Relaxed structures: P4/mmm Sr2Nb5O9(001) on Pnnm FeAs2(101)

2 cells of Sr2Nb5O9(001) on 1 of FeAs2(101), with [1-10] along [010]; the film is strained by +2.0% and +1.7% in the plane and −1.0% along its normal. The learned potential PET-MAD placed the film on the substrate, for up to three pairs of terminations. DFT then relaxed up to 6 Å on each side of the interface, with the rest of the substrate held and the rest of the film rigid, and the same atoms of each slab alone.

The interface (36 As, 18 Fe, 10 Nb, 18 O and 4 Sr atoms), relaxed in r2SCAN+rVV10:
86
Lattice="5.9521 0 0 0 5.9724 0 0 0 48" pbc="T T F"
As 0.867 1.219 7.423
As 2.109 4.206 7.417
Fe 2.918 2.101 7.848
Fe 0.061 5.087 7.845
As 5.118 2.955 7.994
As 3.812 5.944 7.993
As 2.159 2.828 9.86
As 0.819 5.809 9.861
Fe 2.988 0.652 10.294
Fe 5.941 3.637 10.296
As 5.124 1.507 10.698
As 3.806 4.496 10.699
As 2.158 1.445 12.336
As 0.818 4.431 12.336
Fe 0 2.266 12.784
Fe 2.976 5.252 12.784
As 5.134 0.1 13.233
As 3.794 3.087 13.233
As 2.158 0.072 14.849
As 0.818 3.058 14.849
Fe 0 0.893 15.297
Fe 2.976 3.879 15.297
As 3.794 1.714 15.746
As 5.134 4.7 15.746
As 0.818 1.685 17.362
As 2.158 4.671 17.362
Fe 2.976 2.506 17.81
Fe 0 5.492 17.81
As 3.794 0.341 18.259
As 5.134 3.327 18.259
As 0.818 0.312 19.875
As 2.158 3.298 19.875
Fe 2.976 1.133 20.323
Fe 0 4.119 20.323
As 5.134 1.954 20.772
As 3.794 4.94 20.772
As 2.158 1.925 22.388
As 0.818 4.911 22.388
Fe 0 2.746 22.836
Fe 2.976 5.732 22.836
As 5.134 0.581 23.285
As 3.794 3.567 23.285
As 2.148 0.519 24.91
As 0.826 3.503 24.916
Fe 0.013 1.359 25.349
Fe 2.962 4.355 25.37
As 3.802 2.17 25.73
As 5.126 5.164 25.753
As 0.881 2.076 27.559
As 2.157 5.036 27.613
Fe 3.057 2.938 27.817
Fe 5.931 5.947 27.945
As 5.137 3.787 28.091
As 3.788 0.85 28.157
Nb 0.079 0.052 30.183
Nb 3.003 3.045 30.54
O 1.507 1.509 30.641
O 1.507 4.561 30.644
O 4.585 1.53 30.682
O 4.525 4.589 30.682
O 3.014 0.064 32.688
Nb 1.572 1.599 32.666
Nb 4.465 1.597 32.675
O 0.042 3.051 32.692
Nb 1.566 4.504 32.674
Nb 4.47 4.509 32.679
Nb 0.029 0.059 34.62
Nb 3.008 3.049 34.644
O 1.519 1.548 34.82
O 4.509 1.561 34.833
O 4.5 4.546 34.838
O 1.522 4.551 34.827
Sr 3.05 0.082 36.48
Sr 0.074 3.068 36.48
O 5.95 0.046 36.73
O 2.974 3.032 36.73
Nb 0.124 0.099 38.666
O 1.573 1.542 38.656
O 4.586 1.626 38.67
Nb 3.101 3.085 38.666
O 4.55 4.528 38.656
O 1.61 4.612 38.67
Sr 3.213 0.151 40.218
Sr 0.237 3.137 40.218
O 2.853 2.971 40.582
O 5.829 5.958 40.582

The strained slab of P4/mmm Sr2Nb5O9(001) alone (10 Nb, 18 O and 4 Sr atoms), relaxed in r2SCAN+rVV10:
32
Lattice="5.9521 0 0 0 5.9724 0 0 0 23.04" pbc="T T F"
O 1.517 1.553 6.554
O 4.494 1.555 6.554
O 1.518 4.54 6.554
O 4.493 4.539 6.554
Nb 0.029 0.063 6.659
Nb 3.005 3.049 6.659
Nb 1.519 1.555 8.588
Nb 4.497 1.552 8.589
Nb 1.52 4.539 8.589
Nb 4.495 4.543 8.588
O 3.006 0.061 8.67
O 0.03 3.047 8.669
Nb 0.024 0.058 10.58
Nb 3 3.044 10.58
O 1.515 1.549 10.758
O 4.494 1.557 10.758
O 1.518 4.543 10.758
O 4.491 4.535 10.758
Sr 3.043 0.078 12.408
Sr 0.066 3.064 12.408
O 5.943 0.043 12.658
O 2.967 3.029 12.658
Nb 0.117 0.096 14.595
O 1.566 1.539 14.585
O 4.579 1.623 14.598
Nb 3.093 3.082 14.595
O 4.542 4.525 14.585
O 1.603 4.609 14.598
Sr 3.206 0.147 16.147
Sr 0.23 3.133 16.147
O 2.846 2.968 16.51
O 5.822 5.954 16.51

The interface (36 As, 18 Fe, 10 Nb, 18 O and 4 Sr atoms), relaxed in r2SCAN+rVV10:
86
Lattice="5.9521 0 0 0 5.9724 0 0 0 48" pbc="T T F"
As 0.867 1.219 7.308
As 2.109 4.206 7.302
Fe 2.918 2.101 7.733
Fe 0.061 5.087 7.73
As 5.118 2.955 7.879
As 3.812 5.944 7.878
As 2.159 2.828 9.745
As 0.819 5.809 9.746
Fe 2.988 0.652 10.179
Fe 5.941 3.637 10.181
As 5.124 1.507 10.583
As 3.806 4.496 10.584
As 2.158 1.445 12.221
As 0.818 4.431 12.221
Fe 0 2.266 12.669
Fe 2.976 5.252 12.669
As 5.134 0.1 13.118
As 3.794 3.087 13.118
As 2.158 0.072 14.734
As 0.818 3.058 14.734
Fe 0 0.893 15.182
Fe 2.976 3.879 15.182
As 3.794 1.714 15.631
As 5.134 4.7 15.631
As 0.818 1.685 17.247
As 2.158 4.671 17.247
Fe 2.976 2.506 17.695
Fe 0 5.492 17.695
As 3.794 0.341 18.144
As 5.134 3.327 18.144
As 0.818 0.312 19.759
As 2.158 3.298 19.759
Fe 2.976 1.133 20.208
Fe 0 4.119 20.208
As 5.134 1.954 20.657
As 3.794 4.94 20.657
As 2.158 1.925 22.272
As 0.818 4.911 22.272
Fe 0 2.746 22.721
Fe 2.976 5.732 22.721
As 5.134 0.581 23.169
As 3.794 3.567 23.169
As 2.157 0.522 24.801
As 0.819 3.508 24.802
Fe 0.025 1.38 25.225
Fe 2.951 4.366 25.225
As 3.823 2.19 25.629
As 5.105 5.177 25.63
As 0.852 2.013 27.508
As 2.124 5 27.508
Fe 3.063 2.885 27.648
Fe 5.866 5.87 27.648
As 3.799 0.795 28.096
As 5.129 3.781 28.096
Sr 0.08 0.388 30.648
Sr 2.876 3.373 30.646
O 0.478 2.775 30.968
O 2.478 5.76 30.968
O 4.239 1.659 32.421
O 4.668 4.645 32.422
Nb 2.93 0.291 32.703
Nb 0.026 3.277 32.703
O 1.44 1.385 33.062
O 1.515 4.372 33.063
O 5.648 2.852 34.569
O 3.259 5.839 34.569
Sr 5.897 0.117 34.843
Sr 3.011 3.102 34.843
O 1.478 1.489 36.504
O 4.455 1.486 36.505
O 1.479 4.472 36.505
O 4.454 4.475 36.504
Nb 5.943 2.98 36.671
Nb 2.967 5.966 36.671
O 2.966 2.979 38.577
O 5.942 5.965 38.577
Nb 1.482 1.484 38.682
Nb 4.454 1.489 38.684
Nb 1.478 4.475 38.684
Nb 4.458 4.47 38.682
Nb 2.97 0.001 40.605
Nb 5.946 2.987 40.605
O 1.481 1.491 40.725
O 4.453 1.489 40.726
O 1.477 4.475 40.726
O 4.457 4.477 40.725

The strained slab of P4/mmm Sr2Nb5O9(001) alone (10 Nb, 18 O and 4 Sr atoms), relaxed in r2SCAN+rVV10:
32
Lattice="5.9521 0 0 0 5.9724 0 0 0 23.04" pbc="T T F"
O 5.659 3.252 6.545
O 3.241 5.665 6.545
Sr 3.125 3.135 6.898
Sr 5.775 5.784 6.898
O 1.474 1.473 8.179
Nb 2.935 0.009 8.431
O 4.449 1.474 8.42
Nb 0.015 2.938 8.43
O 1.474 4.459 8.428
O 4.45 4.459 8.698
O 2.863 0.082 10.359
O 0.086 2.863 10.359
Sr 2.982 2.972 10.65
Sr 5.936 5.937 10.65
O 1.48 1.471 12.276
O 4.456 1.468 12.277
O 1.48 4.454 12.277
O 4.456 4.457 12.276
Nb 5.945 2.962 12.443
Nb 2.969 5.948 12.443
O 2.968 2.961 14.349
O 5.944 5.947 14.349
Nb 1.484 1.466 14.454
Nb 4.456 1.471 14.456
Nb 1.48 4.457 14.456
Nb 4.46 4.452 14.454
Nb 5.948 2.969 16.376
Nb 2.972 5.955 16.376
O 1.482 1.473 16.497
O 4.455 1.471 16.498
O 1.479 4.457 16.498
O 4.458 4.459 16.497
